Relaxed crystal structures

Co2F7 (P-1), relaxed in r2SCAN+U:
{"group": "P-1", "cell": {"a": 6.522, "b": 4.836, "c": 7.235, "alpha": 89.98, "beta": 86.14, "gamma": 69.48}, "sites": [["Co", "2i", 0.7757, 0.8795, 0.7815], ["Co", "2i", 0.7849, 0.8325, 0.2822], ["F", "2i", 0.6589, 0.2365, 0.8776], ["F", "2i", 0.7933, 0.7235, 0.0201], ["F", "2i", 0.5052, 0.8465, 0.7527], ["F", "2i", 0.9367, 0.0868, 0.2036], ["F", "2i", 0.072, 0.5149, 0.2998], ["F", "2i", 0.2088, 0.0123, 0.4635], ["F", "2i", 0.3508, 0.3914, 0.6275]]}

Co3F10 (P-1), relaxed in r2SCAN+U:
{"group": "P-1", "cell": {"a": 7.126, "b": 5.267, "c": 7.287, "alpha": 70.57, "beta": 41.21, "gamma": 69.64}, "sites": [["Co", "1a", 0, 0, 0], ["Co", "1b", 0, 0, 0.5], ["Co", "1e", 0.5, 0.5, 0], ["F", "2i", 0.3459, 0.7591, 0.2329], ["F", "2i", 0.9588, 0.1199, 0.2627], ["F", "2i", 0.2296, 0.6743, 0.9714], ["F", "2i", 0.2943, 0.154, 0.7274], ["F", "2i", 0.2316, 0.284, 0.3196]]}

CoF3 (C2/m), relaxed in r2SCAN+U:
{"group": "C2/m", "cell": {"a": 7.345, "b": 12.786, "c": 3.801, "beta": 90.7}, "sites": [["Co", "2a", 0, 0, 0], ["Co", "4e", 0.25, 0.25, 0], ["F", "2c", 0, 0, 0.5], ["F", "4f", 0.25, 0.25, 0.5], ["F", "4g", 0, 0.2937, 0], ["F", "8j", 0.1797, 0.1068, 0.0105]]}

CoF4 (P21/c), relaxed in r2SCAN:
{"group": "P2_1/c", "cell": {"a": 5.454, "b": 4.962, "c": 5.173, "beta": 119.08}, "sites": [["Co", "2a", 0, 0, 0], ["F", "4e", 0.1055, 0.3297, 0.2542], ["F", "4e", 0.3297, 0.8829, 0.2039]]}
